Relaxed structures from a DFT study of an O vacancy holding one H in amorphous InGaZnO4

They can include metastable forms and reference structures, such as a clean host or a free molecule. Learned potentials proposed many of the starting structures, and made any amorphous part.

A periodic cell (Ga24HIn24O95Zn24, charge +1), relaxed in r2SCAN:
168
Lattice="12.9342 0 0 0 12.9342 0 0 0 12.9342" pbc="T T T"
O 1.081 1.357 0.04
O 8.434 10.72 0.002
O 0.448 11.287 0.105
O 12.011 3.132 0.219
O 1.965 4.361 0.239
O 11.572 8.61 0.235
In 7.746 8.754 0.247
In 10.253 11.859 0.349
O 5.372 11.294 0.431
In 10.209 4.094 0.55
O 8.243 5.239 0.772
Zn 3.822 3.772 0.886
O 10.881 6.061 0.94
O 0.969 6.939 0.917
O 8.823 2.554 0.985
Zn 7.085 3.658 1.1
O 2.702 9.563 1.082
H 11.07 0.363 1.22
Zn 7.115 11.459 1.287
Zn 2.259 1.312 1.546
Ga 1.58 10.972 1.545
O 4.623 7.527 1.586
Zn 12.127 1.84 1.654
In 4.664 9.827 1.76
O 2.758 12.39 1.804
O 9.074 8.121 1.863
Ga 10.765 8.921 1.858
Zn 12.459 6.333 2.045
In 2.519 7.635 1.993
O 6.718 9.553 1.987
Ga 8.85 6.3 2.149
O 10.483 10.706 2.235
O 7.972 12.797 2.234
O 5.641 3.947 2.364
O 3.059 2.797 2.547
O 10.79 2.896 2.735
O 0.409 0.889 2.79
In 9.274 1.443 2.787
In 5.256 5.932 2.955
O 0.499 10.82 3.015
O 5.221 0.522 3.075
O 11.785 7.979 3.108
O 0.017 4.929 3.248
O 3.098 5.908 3.203
O 7.244 6.563 3.223
Zn 4.92 2.438 3.339
Zn 12.154 12.192 3.389
Ga 3.722 12.428 3.36
Zn 7.404 8.607 3.533
In 1.909 4.197 3.598
O 9.732 5.71 3.679
O 4.186 10.669 3.687
O 2.312 8.644 3.768
Ga 6.866 12.913 3.827
O 10.434 0.009 4.034
O 7.746 1.559 4.232
In 11.318 4.181 4.302
In 0.34 9.164 4.323
In 9.62 10.931 4.328
O 7.467 11.236 4.441
Ga 1.017 1.114 4.5
O 2.771 0.42 4.689
O 9.027 8.854 4.692
In 10.59 7.418 4.802
Zn 7.835 5.55 4.877
O 0.971 2.862 4.967
Zn 2.394 6.739 5.048
Ga 3.32 9.611 5.095
O 11.552 10.017 5.121
O 5.453 5.929 5.158
O 6.225 8.834 5.159
O 5.074 2.759 5.321
O 0.537 7.248 5.272
O 12.81 0.042 5.497
O 2.791 4.769 5.691
O 5.937 12.841 5.746
Ga 6.22 10.795 5.796
O 10.996 2.784 5.862
O 8.047 3.936 5.895
O 11.04 5.61 5.944
Ga 4.613 4.482 5.953
O 3.548 7.957 5.979
O 1.655 10.08 6.016
In 7.085 2.051 6.132
In 10.77 0.651 6.159
Ga 5.3 7.573 6.161
In 4.151 0.904 6.266
O 4.434 10.54 6.336
Zn 7.967 8.546 6.38
O 9.953 11.56 6.439
O 8 6.628 6.486
Zn 1.01 11.905 6.565
Ga 9.594 3.523 6.828
In 1.489 3.442 6.899
O 10.905 8.063 6.911
In 12.652 6.516 6.987
Ga 11.139 9.997 6.956
O 8.952 1.711 7.133
O 7.271 10.14 7.274
O 2.745 12.538 7.423
O 3.282 2.44 7.569
O 5.399 4.588 7.644
Zn 9.718 6.547 7.617
Ga 1.253 9.405 7.76
O 12.759 10.716 7.841
O 5.837 1.624 7.926
O 0.648 1.796 7.931
Zn 8.69 11.306 7.899
O 0.574 4.91 7.952
O 5.694 7.663 7.987
Ga 3.728 11.054 7.97
O 9.686 4.653 8.305
O 0.664 7.808 8.286
In 6.982 6.011 8.407
O 10.997 0.487 8.476
Ga 4.811 3.067 8.485
Zn 2.182 0.983 8.717
O 10.247 10.232 8.709
O 2.671 9.833 8.834
O 8.505 7.436 8.881
O 5.228 11.342 8.926
Zn 9.17 1.225 9.025
Zn 6.115 0.097 9.061
In 6.16 9.385 9.126
O 8.031 12.598 9.146
Ga 12.319 1.607 9.237
In 11.631 11.608 9.547
Zn 0.379 4.463 9.798
O 11.759 3.222 9.869
Ga 10.056 4 10.027
Zn 0.152 7.555 10.106
In 9.539 8.72 10.09
O 0.064 0.111 10.206
O 4.497 3.267 10.237
O 8.963 2.574 10.316
O 7.043 5.18 10.281
O 7.777 9.868 10.319
O 2.97 0.721 10.392
O 11.24 7.587 10.516
O 1.459 3.095 10.75
O 4.918 9.501 10.91
O 0.545 5.914 11.042
O 0.765 9.191 10.986
In 2.826 9.213 11.008
Ga 3.134 2.399 11.104
In 7.966 11.758 11.105
O 5.973 12.702 11.151
Zn 5.864 4.139 11.336
O 10.02 5.087 11.515
O 11.1 10.85 11.468
O 2.98 11.23 11.629
Ga 4.808 11.265 11.589
Zn 7.979 6.064 11.712
In 1.506 12.686 11.691
O 9.268 0.175 11.909
O 3.143 7.242 11.965
O 9.09 7.704 11.961
Zn 8.479 1.916 12.067
Ga 10.786 6.924 12.193
Ga 12.513 9.851 12.2
Zn 5.446 1.192 12.339
O 6.486 7.399 12.288
O 6.659 2.647 12.375
Ga 1.718 6.044 12.411
Ga 0.741 3.123 12.461
Ga 4.83 6.857 12.701
O 3.805 2.031 12.808
O 4.885 5.035 12.803

A periodic cell (Ga24HIn24O95Zn24, charge +1), relaxed in HSE06:
168
Lattice="12.9342 0 0 0 12.9342 0 0 0 12.9342" pbc="T T T"
O 1.099 1.365 0.023
O 0.476 11.281 0.105
O 12.016 3.148 0.242
O 1.953 4.373 0.223
O 11.572 8.636 0.247
In 7.752 8.735 0.271
In 10.238 11.843 0.34
In 10.207 4.121 0.486
O 5.372 11.271 0.452
O 8.258 5.249 0.776
Zn 3.797 3.775 0.869
O 10.912 6.055 0.908
O 0.993 6.93 0.931
O 8.859 2.577 0.978
Zn 7.096 3.669 1.093
O 2.719 9.561 1.115
H 11.054 0.321 1.235
Zn 7.13 11.438 1.294
Zn 2.236 1.309 1.557
O 4.62 7.512 1.602
Ga 1.589 10.965 1.553
Zn 12.11 1.891 1.7
In 4.674 9.816 1.776
O 2.747 12.394 1.824
O 9.084 8.096 1.857
Ga 10.762 8.919 1.872
Zn 12.469 6.316 2.045
In 2.526 7.636 2.006
O 6.72 9.537 1.994
Ga 8.83 6.288 2.173
O 10.449 10.694 2.237
O 7.939 12.822 2.225
O 5.649 3.956 2.367
O 3.041 2.812 2.544
O 0.402 0.904 2.795
In 9.26 1.436 2.783
O 10.773 2.863 2.796
In 5.246 5.921 2.965
O 0.48 10.809 3.001
O 5.212 0.528 3.093
O 11.782 7.973 3.114
O 3.091 5.904 3.212
O 7.231 6.55 3.234
Zn 4.906 2.45 3.334
O 0.007 4.909 3.264
Zn 12.143 12.202 3.354
Ga 3.724 12.425 3.364
Zn 7.399 8.592 3.542
In 1.903 4.2 3.612
O 9.728 5.718 3.691
O 4.178 10.665 3.681
O 2.301 8.646 3.771
Ga 6.861 12.921 3.828
O 10.421 12.926 4.038
O 7.746 1.556 4.236
In 11.297 4.186 4.312
In 0.337 9.168 4.32
In 9.622 10.927 4.343
O 7.47 11.252 4.449
Ga 1.018 1.113 4.503
O 2.771 0.419 4.687
O 9.033 8.852 4.684
In 10.599 7.43 4.804
Zn 7.832 5.542 4.897
O 1.006 2.854 4.979
Zn 2.398 6.743 5.055
Ga 3.316 9.61 5.09
O 11.551 9.999 5.124
O 5.436 5.934 5.16
O 6.23 8.834 5.165
O 5.073 2.768 5.322
O 0.542 7.262 5.277
O 12.809 0.054 5.502
O 2.79 4.77 5.694
Ga 6.224 10.8 5.798
O 5.927 12.85 5.751
O 10.991 2.776 5.86
O 8.048 3.917 5.903
O 11.052 5.63 5.934
Ga 4.607 4.486 5.958
O 3.556 7.964 5.973
O 1.656 10.08 6.016
In 10.77 0.642 6.145
In 7.082 2.044 6.126
In 4.148 0.914 6.247
Ga 5.302 7.579 6.162
O 4.436 10.54 6.318
Zn 7.968 8.545 6.365
O 9.967 11.55 6.446
O 7.969 6.625 6.504
Zn 1.002 11.899 6.56
Ga 9.586 3.484 6.83
In 1.499 3.441 6.902
O 10.887 8.061 6.906
In 12.661 6.518 6.975
Ga 11.143 9.987 6.959
O 8.95 1.68 7.117
O 7.278 10.143 7.263
O 2.748 12.542 7.405
O 3.295 2.436 7.554
O 5.381 4.602 7.649
Zn 9.708 6.503 7.595
Ga 1.252 9.406 7.755
O 12.758 10.713 7.84
O 5.857 1.638 7.922
O 0.583 4.916 7.93
Ga 3.722 11.056 7.943
Zn 8.7 11.291 7.913
O 0.663 1.817 7.951
O 5.699 7.693 7.988
O 9.722 4.612 8.291
O 0.637 7.821 8.274
In 6.951 6.038 8.424
O 11.011 0.487 8.477
Ga 4.818 3.068 8.474
Zn 2.196 0.976 8.707
O 10.264 10.226 8.72
O 2.672 9.837 8.818
O 8.537 7.368 8.902
O 5.227 11.352 8.877
Zn 6.123 0.095 9.05
Zn 9.175 1.211 9.016
In 6.143 9.422 9.113
Ga 12.33 1.605 9.241
O 8.034 12.591 9.155
In 11.634 11.611 9.543
Zn 0.405 4.465 9.783
O 11.781 3.217 9.883
Ga 10.076 3.986 10.017
Zn 0.151 7.57 10.105
In 9.529 8.699 10.065
O 0.067 0.1 10.201
O 4.496 3.239 10.225
O 8.999 2.555 10.318
O 7.004 5.2 10.279
O 7.79 9.877 10.258
O 2.951 0.717 10.396
O 11.246 7.631 10.547
O 1.464 3.102 10.756
O 4.913 9.529 10.887
O 0.587 5.929 11.013
O 0.781 9.191 11.001
In 2.833 9.225 10.992
Ga 3.127 2.391 11.102
In 7.947 11.738 11.102
O 5.965 12.682 11.159
Zn 5.838 4.138 11.332
O 10.004 5.093 11.486
O 11.131 10.887 11.48
O 2.974 11.23 11.635
Ga 4.797 11.264 11.624
Zn 7.981 6.081 11.684
In 1.499 12.684 11.689
O 9.221 0.147 11.934
O 3.153 7.262 11.966
O 9.083 7.721 11.953
Zn 8.491 1.912 12.07
Ga 10.784 6.977 12.213
Ga 12.524 9.862 12.202
Zn 5.461 1.209 12.325
O 6.481 7.413 12.308
O 6.673 2.657 12.372
Ga 1.726 6.06 12.403
Ga 0.738 3.125 12.461
Ga 4.83 6.86 12.711
O 3.817 2.041 12.792
O 4.874 5.042 12.802
O 8.421 10.694 12.922

A periodic cell (Ga24HIn24O95Zn24, charge -1), relaxed in r2SCAN:
168
Lattice="12.9342 0 0 0 12.9342 0 0 0 12.9342" pbc="T T T"
O 1.197 1.277 0.023
In 7.801 8.821 0.205
O 12.012 2.999 0.315
O 11.552 8.62 0.253
O 1.929 4.312 0.374
O 5.39 11.311 0.416
In 10.249 4.071 0.603
Zn 3.878 3.758 0.844
O 8.3 5.214 0.811
O 8.883 2.471 0.905
O 11.001 6.01 0.881
O 1.018 6.929 0.976
O 2.806 9.478 1
Zn 7.153 3.619 1.102
Zn 7.185 11.486 1.262
Ga 1.649 10.858 1.441
Zn 2.449 1.35 1.506
O 4.642 7.46 1.678
O 9.056 8.089 1.828
In 4.716 9.833 1.763
O 2.675 12.358 1.845
Zn 12.128 1.929 1.933
Ga 10.739 8.882 1.886
O 6.762 9.589 1.972
Zn 12.478 6.328 2.075
In 2.563 7.572 2.082
Ga 8.736 6.312 2.208
Zn 11.814 11.823 2.177
O 7.791 12.915 2.236
O 3.397 2.852 2.489
O 5.96 3.993 2.544
O 10.35 10.548 2.53
H 11.832 0.447 2.592
O 0.366 10.698 2.737
O 0.917 1.912 2.802
O 10.636 3.01 2.772
In 9.134 1.498 2.851
O 5.125 0.506 3.133
In 5.233 5.864 3.05
O 11.787 7.925 3.102
In 1.804 3.954 3.301
O 12.915 4.903 3.275
O 3.041 5.794 3.324
O 7.191 6.634 3.279
Zn 5.175 2.463 3.403
Ga 3.654 12.399 3.389
Zn 7.388 8.661 3.556
O 9.683 5.798 3.71
O 2.282 8.784 3.684
O 4.22 10.662 3.692
Ga 6.779 12.917 3.857
O 7.426 1.718 4.151
In 0.322 9.187 4.249
O 9.965 0.165 4.255
In 11.218 4.29 4.318
In 9.591 10.988 4.429
Ga 1.019 1.246 4.523
O 7.401 11.254 4.473
O 2.682 0.313 4.735
O 8.964 8.869 4.768
Zn 7.826 5.593 4.917
In 10.599 7.532 4.854
O 1.366 2.937 5.135
Ga 3.3 9.61 5.072
O 5.475 5.919 5.229
Zn 2.353 6.585 5.151
O 6.183 8.841 5.179
O 11.51 9.772 5.169
O 0.561 7.283 5.285
O 5.037 2.8 5.41
O 12.819 0.215 5.522
Ga 6.162 10.8 5.813
O 5.877 12.846 5.81
O 11.046 2.86 5.882
O 8.103 3.95 5.865
O 11.022 5.682 5.93
O 3.516 7.951 5.892
O 1.638 10.113 5.977
In 10.766 0.707 6.124
Ga 4.63 4.513 6.091
In 4.089 0.952 6.234
In 7.082 2.101 6.162
O 2.888 4.999 6.204
Ga 5.253 7.579 6.174
Zn 7.906 8.534 6.409
O 4.391 10.52 6.357
Zn 1.023 11.949 6.437
O 10.052 11.526 6.464
O 7.979 6.626 6.557
Ga 9.618 3.55 6.843
In 12.642 6.537 6.993
O 10.911 8.015 7.047
Ga 11.15 9.934 6.987
O 8.96 1.748 7.13
In 1.564 3.57 7.06
O 7.226 10.142 7.288
O 2.726 12.544 7.428
O 3.329 2.424 7.663
O 5.536 4.541 7.73
Zn 9.696 6.577 7.689
Ga 1.261 9.423 7.73
O 12.762 10.717 7.799
Zn 8.696 11.285 7.827
O 5.92 1.649 7.978
O 0.664 1.911 8.033
O 5.643 7.653 8.002
Ga 3.698 11.06 7.987
O 0.412 4.927 8.06
O 9.712 4.681 8.318
O 0.706 7.818 8.275
O 10.992 0.516 8.449
In 6.975 6.028 8.462
Ga 4.869 3.042 8.552
Zn 2.175 0.989 8.705
O 10.203 10.21 8.663
O 2.647 9.84 8.848
Zn 6.087 0.053 8.987
Zn 9.143 1.198 9.031
O 8.47 7.471 8.952
O 5.194 11.305 8.968
O 7.993 12.567 9.041
In 6.17 9.355 9.135
Ga 12.297 1.612 9.263
In 11.628 11.615 9.436
Zn 0.303 4.427 9.897
O 11.701 3.175 9.987
Ga 10.011 4.001 10.037
Zn 0.189 7.476 10.077
In 9.608 8.75 10.113
O 0.038 0.099 10.203
O 8.835 2.632 10.225
O 4.487 3.286 10.288
O 7.033 5.224 10.35
O 2.984 0.705 10.369
O 7.767 9.823 10.353
O 11.269 7.513 10.495
O 1.464 3.114 10.839
O 4.937 9.448 10.934
In 7.928 11.75 11.015
Ga 3.128 2.365 11.114
O 0.548 5.882 11.12
O 0.828 9.025 11.061
In 2.858 9.154 11.081
O 5.97 12.693 11.118
O 11.124 10.632 11.211
Zn 5.904 4.105 11.356
O 9.331 0.223 11.517
O 9.993 5.057 11.538
O 3.01 11.203 11.601
Ga 4.832 11.237 11.57
In 1.525 12.649 11.637
Zn 8.012 6.073 11.766
Zn 8.5 1.911 11.989
O 3.195 7.14 12.011
O 9.133 7.709 11.96
Ga 12.509 9.784 12.147
Ga 10.82 6.89 12.186
Zn 5.486 1.14 12.361
O 6.677 2.613 12.395
O 6.523 7.392 12.393
Ga 1.725 5.998 12.481
Ga 0.74 3.025 12.552
O 3.847 1.995 12.795
Ga 4.874 6.822 12.787
O 4.981 4.996 12.879
O 8.456 10.806 12.866
O 0.53 11.202 12.918
In 10.4 12.002 12.906

A periodic cell (Ga24HIn24O95Zn24, charge -1), relaxed in HSE06:
168
Lattice="12.9342 0 0 0 12.9342 0 0 0 12.9342" pbc="T T T"
O 1.201 1.291 0.004
In 7.805 8.796 0.241
O 12.009 3.013 0.314
O 1.923 4.324 0.332
O 11.55 8.64 0.266
O 5.383 11.294 0.451
In 10.246 4.081 0.577
Zn 3.844 3.762 0.826
O 8.313 5.218 0.822
O 8.894 2.483 0.909
O 11.025 6.001 0.858
O 1.044 6.916 0.981
O 2.82 9.482 1.043
Zn 7.159 3.627 1.101
Zn 7.199 11.47 1.27
Ga 1.654 10.859 1.448
Zn 2.419 1.356 1.51
O 4.639 7.446 1.689
O 9.068 8.067 1.831
In 4.724 9.821 1.785
Zn 12.115 1.947 1.941
Ga 10.742 8.879 1.903
O 2.662 12.368 1.858
O 6.761 9.571 1.989
Zn 12.49 6.317 2.068
In 2.571 7.571 2.087
Ga 8.724 6.301 2.23
Zn 11.805 11.804 2.174
O 7.78 12.921 2.234
O 3.37 2.867 2.484
O 5.943 3.994 2.534
H 11.813 0.443 2.589
O 10.345 10.528 2.569
O 0.367 10.678 2.734
O 0.901 1.92 2.815
O 10.621 3.005 2.788
In 9.138 1.489 2.853
In 5.227 5.855 3.057
O 11.785 7.909 3.108
O 5.119 0.514 3.166
In 1.797 3.955 3.327
O 12.91 4.89 3.281
O 3.042 5.787 3.324
O 7.181 6.62 3.289
Zn 5.141 2.477 3.402
Ga 3.653 12.4 3.388
Zn 7.383 8.641 3.573
O 9.67 5.795 3.729
O 2.28 8.751 3.701
O 4.195 10.658 3.683
Ga 6.783 12.933 3.856
O 7.449 1.712 4.165
In 0.323 9.172 4.245
O 9.955 0.152 4.258
In 11.207 4.292 4.315
In 9.579 10.985 4.443
Ga 1.014 1.248 4.525
O 7.391 11.276 4.488
O 2.681 0.324 4.726
O 8.969 8.865 4.771
Zn 7.83 5.584 4.94
In 10.606 7.539 4.858
O 1.38 2.93 5.143
Ga 3.296 9.606 5.07
O 5.459 5.928 5.23
Zn 2.369 6.594 5.155
O 6.183 8.844 5.187
O 11.524 9.743 5.178
O 0.573 7.285 5.295
O 5.04 2.808 5.413
O 12.815 0.227 5.526
Ga 6.164 10.813 5.824
O 5.868 12.871 5.84
O 11.027 2.852 5.859
O 8.088 3.938 5.898
O 11.039 5.695 5.911
O 3.523 7.961 5.908
O 1.64 10.113 5.973
In 10.761 0.699 6.11
Ga 4.632 4.518 6.097
In 4.077 0.963 6.208
In 7.081 2.086 6.165
O 2.889 4.99 6.195
Ga 5.256 7.585 6.179
O 4.389 10.531 6.334
Zn 7.903 8.535 6.401
Zn 1.006 11.943 6.435
O 10.06 11.508 6.464
O 7.953 6.627 6.576
Ga 9.613 3.515 6.844
In 12.647 6.54 6.984
O 10.898 8.001 7.046
Ga 11.156 9.915 6.988
O 8.968 1.718 7.116
In 1.579 3.568 7.056
O 7.23 10.148 7.278
O 2.718 12.551 7.407
O 3.351 2.415 7.649
O 5.508 4.571 7.743
Zn 9.692 6.53 7.669
Ga 1.263 9.42 7.718
O 12.766 10.713 7.793
Zn 8.711 11.264 7.848
O 5.973 1.689 8.004
O 0.682 1.931 8.045
O 0.434 4.935 8.032
O 5.655 7.686 8.007
Ga 3.687 11.072 7.956
O 9.758 4.641 8.306
O 0.678 7.833 8.268
O 11.01 0.513 8.451
Ga 4.879 3.05 8.547
In 6.949 6.053 8.481
Zn 2.189 0.985 8.697
O 10.226 10.196 8.668
O 2.651 9.846 8.827
O 5.191 11.327 8.909
Zn 6.104 0.058 8.965
Zn 9.15 1.187 9.024
O 8.512 7.389 8.981
O 8.001 12.56 9.048
In 6.141 9.402 9.118
Ga 12.313 1.61 9.263
In 11.643 11.613 9.423
Zn 0.33 4.43 9.871
O 11.726 3.174 9.988
Ga 10.037 3.991 10.035
Zn 0.186 7.5 10.082
In 9.598 8.727 10.09
O 0.054 0.089 10.187
O 8.877 2.616 10.231
O 4.476 3.269 10.279
O 7.785 9.836 10.265
O 2.967 0.702 10.375
O 6.996 5.238 10.351
O 11.274 7.547 10.53
O 1.459 3.109 10.831
O 4.932 9.486 10.912
In 7.911 11.728 11.009
Ga 3.115 2.36 11.111
O 0.597 5.895 11.078
O 0.843 9.034 11.078
In 2.863 9.172 11.053
O 5.96 12.668 11.131
O 11.157 10.658 11.2
Zn 5.87 4.112 11.357
O 9.283 0.196 11.547
O 9.981 5.058 11.527
O 3.002 11.205 11.612
Ga 4.819 11.24 11.62
In 1.516 12.65 11.639
Zn 8.017 6.084 11.738
Zn 8.504 1.912 11.994
O 3.207 7.169 12.006
O 9.124 7.725 11.957
Ga 10.81 6.926 12.205
Ga 12.512 9.797 12.15
Zn 5.491 1.164 12.33
O 6.683 2.628 12.388
O 6.517 7.408 12.405
Ga 0.73 3.034 12.538
Ga 1.738 6.017 12.46
O 3.848 2.001 12.781
Ga 4.873 6.828 12.792
O 8.419 10.769 12.844
O 4.961 5.009 12.879
O 0.549 11.202 12.922
In 10.388 11.988 12.897

A periodic cell (Ga24HIn24O95Zn24, charge +1), relaxed in r2SCAN:
168
Lattice="12.9342 0 0 0 12.9342 0 0 0 12.9342" pbc="T T T"
O 0.498 11.241 0.024
O 2.08 4.343 0.212
In 7.793 8.768 0.225
In 10.427 11.964 0.168
H 10.403 1.639 0.341
O 11.593 8.631 0.285
O 12.164 3.314 0.374
In 10.237 4.153 0.427
O 5.402 11.384 0.461
O 9.576 2.102 0.562
Zn 3.817 3.73 0.938
O 10.914 6.075 0.905
O 1.006 6.875 0.946
Zn 6.706 4.015 0.986
O 2.75 9.563 1.06
O 8.384 4.861 1.164
Zn 7.224 11.469 1.278
Ga 1.565 10.932 1.515
O 4.651 7.498 1.608
Zn 2.042 1.281 1.656
In 4.7 9.883 1.754
O 2.671 12.387 1.832
O 9.051 8.032 1.853
Ga 10.746 8.857 1.914
Zn 12.478 6.258 2.046
In 2.538 7.658 1.988
O 6.75 9.572 1.956
O 7.773 0.086 2.135
Zn 12.341 2.684 2.189
Ga 8.808 6.241 2.263
O 5.42 4.019 2.444
O 10.394 10.563 2.456
O 2.941 2.76 2.582
Zn 11.839 12.17 2.672
O 0.25 1.05 2.777
In 9.274 1.396 2.81
O 10.519 3.068 2.81
O 0.371 10.854 2.908
O 5.124 0.567 3.094
O 12.85 4.614 3.098
In 5.177 5.996 3.088
O 11.818 7.889 3.103
O 3.005 5.954 3.274
O 7.191 6.55 3.291
Zn 4.793 2.45 3.375
Ga 3.656 12.438 3.368
Zn 7.396 8.598 3.506
In 1.896 4.184 3.688
O 2.285 8.725 3.737
O 4.197 10.696 3.694
Ga 6.792 0.052 3.796
O 9.68 5.83 3.839
O 10.419 0.009 3.972
O 7.717 1.599 4.245
In 0.318 9.219 4.269
In 11.15 4.293 4.396
In 9.595 10.906 4.378
O 7.424 11.303 4.397
Ga 0.889 1.038 4.51
O 2.669 0.365 4.705
O 8.961 8.834 4.723
In 10.651 7.541 4.91
O 0.973 2.8 5.003
Zn 7.861 5.591 4.971
Zn 2.334 6.778 5.075
O 6.154 8.853 5.121
Ga 3.281 9.666 5.093
O 5.379 5.97 5.249
O 11.475 9.721 5.205
O 4.998 2.783 5.342
O 0.489 7.269 5.273
O 12.771 0.078 5.648
O 2.707 4.791 5.722
Ga 6.167 10.844 5.746
O 5.871 12.877 5.729
O 10.944 2.803 5.873
O 7.961 3.975 6.034
Ga 4.526 4.493 5.987
O 11.083 5.683 5.971
O 3.467 8.015 6
O 1.619 10.114 6.01
In 10.761 0.65 6.112
In 7.027 2.041 6.144
Ga 5.216 7.645 6.181
In 4.069 0.918 6.259
Zn 7.873 8.57 6.335
O 4.403 10.569 6.351
O 9.991 11.546 6.4
O 8.011 6.677 6.598
Zn 0.992 11.921 6.628
In 1.413 3.424 6.926
Ga 9.532 3.455 6.883
In 12.667 6.532 7.04
Ga 11.143 9.934 7.027
O 8.915 1.648 7.098
O 10.88 8.008 7.135
O 7.215 10.166 7.231
O 2.722 12.559 7.465
O 3.233 2.455 7.582
O 5.276 4.61 7.674
Zn 9.702 6.526 7.764
Ga 1.29 9.399 7.76
Zn 8.656 11.333 7.8
O 5.79 1.635 7.923
O 12.753 10.667 7.877
O 0.616 1.823 8.015
O 0.518 4.889 8
O 5.688 7.711 7.983
Ga 3.717 11.086 8.002
O 9.795 4.617 8.293
In 6.886 5.975 8.322
O 0.763 7.785 8.297
O 10.988 0.494 8.475
Ga 4.76 3.061 8.506
O 10.181 10.273 8.663
Zn 2.166 1.023 8.764
O 2.687 9.84 8.858
Zn 9.158 1.145 9.005
O 5.199 11.363 8.986
Zn 6.072 0.139 9.094
In 6.142 9.425 9.128
O 7.958 12.566 9.064
O 8.515 7.199 9.211
Ga 12.287 1.593 9.3
In 11.609 11.627 9.521
Zn 0.394 4.406 9.838
O 11.746 3.173 10.043
Ga 10.04 3.974 10.018
Zn 0.227 7.489 10.103
In 9.647 8.771 10.068
O 0.057 0.093 10.229
O 8.842 2.609 10.154
O 6.958 5.12 10.167
O 4.548 3.196 10.275
O 7.804 9.809 10.276
O 3.022 0.687 10.39
O 11.313 7.576 10.528
O 1.535 3.075 10.751
O 4.99 9.505 10.97
In 7.991 11.704 11.03
O 0.6 5.865 11.066
Zn 8.074 6.343 11.125
O 0.876 9.031 11.093
In 2.91 9.182 11.067
Ga 3.195 2.332 11.179
O 6.04 12.73 11.179
Zn 5.981 3.999 11.295
O 11.131 10.658 11.31
O 9.424 0.137 11.528
O 9.903 5.107 11.463
O 3.032 11.211 11.636
Ga 4.853 11.3 11.604
In 1.549 12.652 11.662
Zn 8.472 1.814 11.856
O 9.166 7.79 11.946
O 3.256 7.164 12.012
Ga 10.843 7.029 12.238
Ga 12.552 9.793 12.165
O 6.595 7.33 12.292
Ga 1.779 6.023 12.421
Zn 5.577 1.128 12.532
O 6.828 2.61 12.527
Ga 0.807 3.109 12.461
Ga 4.946 6.782 12.74
O 3.952 2.035 12.842
O 1.219 1.36 12.888
O 5.12 4.941 12.87
O 8.486 10.764 12.896
